Relaxed structures from a DFT study of CH3C(CH3)N adsorbed on Mo(111)

They can include metastable forms and reference structures, such as a clean host or a free molecule. Learned potentials proposed many of the starting structures, and made any amorphous part.

A slab (C3H6Mo84N), relaxed in rev-vdW-DF2 with the first 42 atoms held:
94
Lattice="11.7814 0 0 -5.8907 10.203 0 0 0 27.5" pbc="T T F"
Mo 9.257 0.486 6
Mo 1.683 1.943 6
Mo 5.891 3.401 6
Mo -1.683 4.859 6
Mo 2.525 6.316 6
Mo 6.732 7.774 6
Mo -0.841 9.231 6
Mo 6.732 0.972 6.909
Mo -0.841 2.429 6.909
Mo 3.366 3.887 6.909
Mo 7.574 5.344 6.909
Mo 0 6.802 6.909
Mo 4.208 8.26 6.909
Mo -3.366 9.717 6.909
Mo 0 0 7.818
Mo 4.208 1.458 7.818
Mo 8.415 2.915 7.818
Mo 0.842 4.373 7.818
Mo 5.049 5.83 7.818
Mo -2.525 7.288 7.818
Mo 1.683 8.745 7.818
Mo 9.257 0.486 8.727
Mo 1.683 1.943 8.727
Mo 5.891 3.401 8.727
Mo -1.683 4.859 8.727
Mo 2.525 6.316 8.727
Mo 6.732 7.774 8.727
Mo -0.841 9.231 8.727
Mo 6.732 0.972 9.636
Mo -0.841 2.429 9.636
Mo 3.366 3.887 9.636
Mo 7.574 5.344 9.636
Mo 0 6.802 9.636
Mo 4.208 8.26 9.636
Mo -3.366 9.717 9.636
Mo 0 0 10.545
Mo 4.208 1.458 10.545
Mo 8.415 2.915 10.545
Mo 0.842 4.373 10.545
Mo 5.049 5.83 10.545
Mo -2.525 7.288 10.545
Mo 1.683 8.745 10.545
Mo 9.254 0.486 11.473
Mo 1.671 1.942 11.47
Mo 5.889 3.401 11.452
Mo -1.684 4.859 11.465
Mo 2.532 6.312 11.471
Mo 6.73 7.776 11.468
Mo -0.832 9.234 11.461
Mo 7.571 5.341 12.327
Mo 6.741 0.968 12.384
Mo -0.858 2.424 12.418
Mo 3.358 3.883 12.385
Mo 0.005 6.797 12.398
Mo 4.204 8.243 12.417
Mo -3.374 9.711 12.396
Mo 11.756 0.004 13.312
Mo 4.188 1.44 13.28
Mo 8.384 2.948 13.32
Mo 0.841 4.359 13.302
Mo 5.083 5.808 13.321
Mo -2.512 7.307 13.287
Mo 1.693 8.743 13.306
Mo 5.848 3.361 14.175
Mo -1.679 4.839 14.237
Mo 6.697 7.779 14.241
Mo 9.241 0.505 14.284
Mo 1.656 1.932 14.284
Mo 2.54 6.308 14.283
Mo -0.835 9.233 14.257
Mo 6.731 0.987 15.023
Mo 3.377 3.888 15.022
Mo 7.669 5.465 15.027
Mo -0.005 6.793 15.016
Mo -3.377 9.697 15.021
Mo -0.909 2.438 15.061
Mo 4.207 8.208 15.058
Mo 11.753 0.008 15.749
Mo 4.185 1.432 15.729
Mo 0.841 4.369 15.743
Mo 8.15 3.001 15.848
Mo -2.503 7.322 15.786
Mo 1.689 8.738 15.751
Mo 5.16 5.582 15.856
N 6.962 4.651 16.802
C 7.8 5.629 17.378
H -2.254 4.288 17.613
H 6.212 7.137 17.587
C 7.083 6.739 18.141
C -2.778 5.1 18.152
H -2.018 5.879 18.342
H -4.046 7.608 18.342
H 8.668 4.716 19.135
H 6.736 6.349 19.117

A slab (C3H6Mo84N), relaxed in rev-vdW-DF2 with the first 42 atoms held:
94
Lattice="11.7814 0 0 -5.8907 10.203 0 0 0 27.5" pbc="T T F"
Mo 9.257 0.486 6
Mo 1.683 1.943 6
Mo 5.891 3.401 6
Mo -1.683 4.859 6
Mo 2.525 6.316 6
Mo 6.732 7.774 6
Mo -0.841 9.231 6
Mo 6.732 0.972 6.909
Mo -0.841 2.429 6.909
Mo 3.366 3.887 6.909
Mo 7.574 5.344 6.909
Mo 0 6.802 6.909
Mo 4.208 8.26 6.909
Mo -3.366 9.717 6.909
Mo 0 0 7.818
Mo 4.208 1.458 7.818
Mo 8.415 2.915 7.818
Mo 0.842 4.373 7.818
Mo 5.049 5.83 7.818
Mo -2.525 7.288 7.818
Mo 1.683 8.745 7.818
Mo 9.257 0.486 8.727
Mo 1.683 1.943 8.727
Mo 5.891 3.401 8.727
Mo -1.683 4.859 8.727
Mo 2.525 6.316 8.727
Mo 6.732 7.774 8.727
Mo -0.841 9.231 8.727
Mo 6.732 0.972 9.636
Mo -0.841 2.429 9.636
Mo 3.366 3.887 9.636
Mo 7.574 5.344 9.636
Mo 0 6.802 9.636
Mo 4.208 8.26 9.636
Mo -3.366 9.717 9.636
Mo 0 0 10.545
Mo 4.208 1.458 10.545
Mo 8.415 2.915 10.545
Mo 0.842 4.373 10.545
Mo 5.049 5.83 10.545
Mo -2.525 7.288 10.545
Mo 1.683 8.745 10.545
Mo 9.256 0.49 11.462
Mo 1.68 1.942 11.464
Mo 5.892 3.4 11.466
Mo -1.678 4.866 11.473
Mo 2.519 6.316 11.455
Mo 6.739 7.77 11.465
Mo -0.842 9.226 11.467
Mo 6.735 0.968 12.403
Mo -0.846 2.435 12.405
Mo 3.37 3.877 12.389
Mo 7.573 5.335 12.402
Mo -0.006 6.795 12.403
Mo 4.209 8.261 12.387
Mo -3.362 9.71 12.404
Mo 11.78 0 13.284
Mo 4.207 1.442 13.294
Mo 8.416 2.932 13.277
Mo 0.837 4.368 13.289
Mo 5.021 5.829 13.27
Mo -2.528 7.268 13.305
Mo 1.678 8.753 13.285
Mo 9.234 0.504 14.288
Mo 1.695 1.933 14.279
Mo 5.91 3.363 14.287
Mo 2.516 6.316 14.259
Mo 6.739 7.801 14.276
Mo -0.857 9.221 14.301
Mo -1.68 4.831 14.411
Mo 6.741 0.959 15.038
Mo -0.81 2.362 15.028
Mo 3.364 3.875 15.007
Mo 7.387 5.367 15.042
Mo 0.059 6.827 15.021
Mo 4.208 8.264 14.997
Mo -3.363 9.709 15.043
Mo 4.197 1.448 15.749
Mo 0.88 4.377 15.749
Mo 4.973 5.854 15.747
Mo -2.499 7.228 15.731
Mo 8.519 2.906 15.833
Mo 1.69 8.753 15.753
Mo 5.875 10.194 15.752
N -2.745 5.007 16.262
H -0.525 3.828 17.474
C 9.129 4.317 17.487
H 7.02 4.59 17.973
C -1.301 4.239 18.162
C 8 4.566 18.476
H -0.973 5.231 18.528
H -1.325 3.544 19.014
H 8.136 5.539 18.989
H 7.976 3.781 19.246

A slab (C3H6Mo84N), relaxed in rev-vdW-DF2 with the first 42 atoms held:
94
Lattice="11.7814 0 0 -5.8907 10.203 0 0 0 27.5" pbc="T T F"
Mo 9.257 0.486 6
Mo 1.683 1.943 6
Mo 5.891 3.401 6
Mo -1.683 4.859 6
Mo 2.525 6.316 6
Mo 6.732 7.774 6
Mo -0.841 9.231 6
Mo 6.732 0.972 6.909
Mo -0.841 2.429 6.909
Mo 3.366 3.887 6.909
Mo 7.574 5.344 6.909
Mo 0 6.802 6.909
Mo 4.208 8.26 6.909
Mo -3.366 9.717 6.909
Mo 0 0 7.818
Mo 4.208 1.458 7.818
Mo 8.415 2.915 7.818
Mo 0.842 4.373 7.818
Mo 5.049 5.83 7.818
Mo -2.525 7.288 7.818
Mo 1.683 8.745 7.818
Mo 9.257 0.486 8.727
Mo 1.683 1.943 8.727
Mo 5.891 3.401 8.727
Mo -1.683 4.859 8.727
Mo 2.525 6.316 8.727
Mo 6.732 7.774 8.727
Mo -0.841 9.231 8.727
Mo 6.732 0.972 9.636
Mo -0.841 2.429 9.636
Mo 3.366 3.887 9.636
Mo 7.574 5.344 9.636
Mo 0 6.802 9.636
Mo 4.208 8.26 9.636
Mo -3.366 9.717 9.636
Mo 0 0 10.545
Mo 4.208 1.458 10.545
Mo 8.415 2.915 10.545
Mo 0.842 4.373 10.545
Mo 5.049 5.83 10.545
Mo -2.525 7.288 10.545
Mo 1.683 8.745 10.545
Mo 9.261 0.487 11.465
Mo 1.683 1.945 11.467
Mo 5.89 3.4 11.468
Mo -1.684 4.86 11.466
Mo 2.523 6.316 11.465
Mo 6.735 7.774 11.47
Mo -0.844 9.232 11.47
Mo 6.723 0.969 12.397
Mo -0.843 2.421 12.389
Mo 3.363 3.885 12.393
Mo 7.579 5.343 12.398
Mo -0.008 6.799 12.393
Mo 4.209 8.259 12.393
Mo -3.372 9.721 12.363
Mo 4.179 1.438 13.304
Mo 8.408 2.911 13.291
Mo 0.84 4.383 13.295
Mo 5.037 5.823 13.296
Mo -2.543 7.311 13.309
Mo 1.687 8.745 13.29
Mo -5.854 10.198 13.308
Mo 1.673 1.976 14.242
Mo 6.735 7.759 14.232
Mo -0.855 9.227 14.219
Mo 9.261 0.485 14.268
Mo 5.872 3.395 14.256
Mo -1.694 4.863 14.263
Mo 2.52 6.334 14.28
Mo 6.712 0.964 15.013
Mo -0.841 2.434 15.013
Mo 3.356 3.873 15.031
Mo 7.567 5.323 15.028
Mo -0.012 6.797 15.03
Mo 4.23 8.261 15.023
Mo -3.351 9.717 15.16
Mo 8.408 2.896 15.739
Mo 5.021 5.823 15.744
Mo 1.7 8.765 15.734
Mo 11.688 0.03 15.768
Mo 4.155 1.481 15.822
Mo 0.827 4.38 15.75
Mo -2.491 7.215 15.878
N -2.923 8.752 16.971
H 5.177 0.386 17.318
C -2.903 10.04 17.458
H -5.039 10.001 17.916
C 4.309 0.316 18.056
C 1.789 0.266 18.293
H 1.663 1.357 18.306
H 4.206 1.265 18.607
H -1.188 9.751 18.748
H -4.006 10.106 19.335

A slab (C3H6Mo84N), relaxed in rev-vdW-DF2 with the first 42 atoms held:
94
Lattice="11.7814 0 0 -5.8907 10.203 0 0 0 27.5" pbc="T T F"
Mo 9.257 0.486 6
Mo 1.683 1.943 6
Mo 5.891 3.401 6
Mo -1.683 4.859 6
Mo 2.525 6.316 6
Mo 6.732 7.774 6
Mo -0.841 9.231 6
Mo 6.732 0.972 6.909
Mo -0.841 2.429 6.909
Mo 3.366 3.887 6.909
Mo 7.574 5.344 6.909
Mo 0 6.802 6.909
Mo 4.208 8.26 6.909
Mo -3.366 9.717 6.909
Mo 0 0 7.818
Mo 4.208 1.458 7.818
Mo 8.415 2.915 7.818
Mo 0.842 4.373 7.818
Mo 5.049 5.83 7.818
Mo -2.525 7.288 7.818
Mo 1.683 8.745 7.818
Mo 9.257 0.486 8.727
Mo 1.683 1.943 8.727
Mo 5.891 3.401 8.727
Mo -1.683 4.859 8.727
Mo 2.525 6.316 8.727
Mo 6.732 7.774 8.727
Mo -0.841 9.231 8.727
Mo 6.732 0.972 9.636
Mo -0.841 2.429 9.636
Mo 3.366 3.887 9.636
Mo 7.574 5.344 9.636
Mo 0 6.802 9.636
Mo 4.208 8.26 9.636
Mo -3.366 9.717 9.636
Mo 0 0 10.545
Mo 4.208 1.458 10.545
Mo 8.415 2.915 10.545
Mo 0.842 4.373 10.545
Mo 5.049 5.83 10.545
Mo -2.525 7.288 10.545
Mo 1.683 8.745 10.545
Mo 9.256 0.488 11.466
Mo 1.684 1.943 11.464
Mo 5.891 3.403 11.467
Mo -1.685 4.857 11.465
Mo 2.525 6.316 11.466
Mo 6.729 7.771 11.466
Mo -0.841 9.229 11.464
Mo 6.732 0.972 12.398
Mo -0.845 2.425 12.395
Mo 3.366 3.883 12.402
Mo 7.563 5.33 12.354
Mo -0.009 6.802 12.399
Mo 4.206 8.253 12.395
Mo -3.363 9.704 12.398
Mo 0.002 0.003 13.291
Mo 4.199 1.455 13.29
Mo 8.4 2.929 13.302
Mo 0.839 4.377 13.292
Mo 5.058 5.821 13.306
Mo -2.543 7.269 13.293
Mo 1.681 8.743 13.287
Mo 9.249 0.493 14.289
Mo 1.676 1.942 14.286
Mo 5.889 3.408 14.304
Mo -1.703 4.864 14.256
Mo 2.527 6.314 14.288
Mo 6.734 7.758 14.255
Mo -0.843 9.236 14.277
Mo 6.726 0.97 15.025
Mo -0.845 2.442 15.02
Mo 3.359 3.879 15.031
Mo -0.028 6.808 15.022
Mo 4.215 8.263 15.018
Mo -3.364 9.689 15.025
Mo 7.569 5.342 15.102
Mo 4.199 1.445 15.739
Mo 0.836 4.37 15.739
Mo 1.674 8.739 15.736
Mo 5.876 10.201 15.736
Mo 8.437 2.841 15.763
Mo 4.965 5.846 15.765
Mo -2.537 7.287 15.819
N 8.116 6.003 17.031
H 6.542 4.174 17.991
C 7.937 5.798 18.29
C 7.022 4.724 18.815
H -2.497 7.394 18.851
C -3.132 6.631 19.322
H 7.582 4.01 19.443
H 6.24 5.159 19.461
H -2.502 5.993 19.965
H -3.858 7.133 19.983

A slab (C3H6Mo84N), relaxed in rev-vdW-DF2 with the first 42 atoms held:
94
Lattice="11.7814 0 0 -5.8907 10.203 0 0 0 27.5" pbc="T T F"
Mo 9.257 0.486 6
Mo 1.683 1.943 6
Mo 5.891 3.401 6
Mo -1.683 4.859 6
Mo 2.525 6.316 6
Mo 6.732 7.774 6
Mo -0.841 9.231 6
Mo 6.732 0.972 6.909
Mo -0.841 2.429 6.909
Mo 3.366 3.887 6.909
Mo 7.574 5.344 6.909
Mo 0 6.802 6.909
Mo 4.208 8.26 6.909
Mo -3.366 9.717 6.909
Mo 0 0 7.818
Mo 4.208 1.458 7.818
Mo 8.415 2.915 7.818
Mo 0.842 4.373 7.818
Mo 5.049 5.83 7.818
Mo -2.525 7.288 7.818
Mo 1.683 8.745 7.818
Mo 9.257 0.486 8.727
Mo 1.683 1.943 8.727
Mo 5.891 3.401 8.727
Mo -1.683 4.859 8.727
Mo 2.525 6.316 8.727
Mo 6.732 7.774 8.727
Mo -0.841 9.231 8.727
Mo 6.732 0.972 9.636
Mo -0.841 2.429 9.636
Mo 3.366 3.887 9.636
Mo 7.574 5.344 9.636
Mo 0 6.802 9.636
Mo 4.208 8.26 9.636
Mo -3.366 9.717 9.636
Mo 0 0 10.545
Mo 4.208 1.458 10.545
Mo 8.415 2.915 10.545
Mo 0.842 4.373 10.545
Mo 5.049 5.83 10.545
Mo -2.525 7.288 10.545
Mo 1.683 8.745 10.545
Mo 9.256 0.487 11.467
Mo 1.682 1.942 11.468
Mo 5.89 3.403 11.466
Mo -1.685 4.859 11.465
Mo 2.527 6.316 11.47
Mo 6.73 7.775 11.47
Mo -0.837 9.233 11.465
Mo 6.731 0.964 12.389
Mo -0.845 2.427 12.393
Mo 3.371 3.885 12.398
Mo 7.565 5.341 12.393
Mo 0.002 6.802 12.393
Mo 4.202 8.263 12.363
Mo -3.376 9.714 12.397
Mo 4.2 1.454 13.291
Mo 8.413 2.925 13.295
Mo 0.83 4.365 13.296
Mo 5.031 5.854 13.309
Mo -2.521 7.288 13.29
Mo 1.72 8.74 13.308
Mo 5.862 10.183 13.304
Mo 9.247 0.519 14.241
Mo 2.527 6.302 14.232
Mo 6.719 7.769 14.219
Mo 1.664 1.937 14.256
Mo 5.88 3.406 14.264
Mo -1.688 4.877 14.28
Mo -0.838 9.23 14.268
Mo 6.732 0.977 15.012
Mo -0.852 2.415 15.031
Mo 3.359 3.865 15.028
Mo 7.562 5.339 15.03
Mo 0.023 6.804 15.023
Mo -3.387 9.709 15.014
Mo 4.222 8.259 15.161
Mo 4.2 1.438 15.739
Mo 0.814 4.366 15.744
Mo -2.507 7.307 15.734
Mo 11.727 0.024 15.821
Mo 8.401 2.923 15.75
Mo 1.589 8.775 15.769
Mo 5.083 5.757 15.878
N 4.652 7.293 16.971
H -4.929 9.129 17.326
C 4.663 8.581 17.458
H 2.528 8.522 17.916
C 5.98 9.067 18.06
C 3.461 9.001 18.291
H 3.325 10.092 18.3
H 5.873 10.023 18.599
H 6.37 8.308 18.764
H 3.558 8.644 19.335
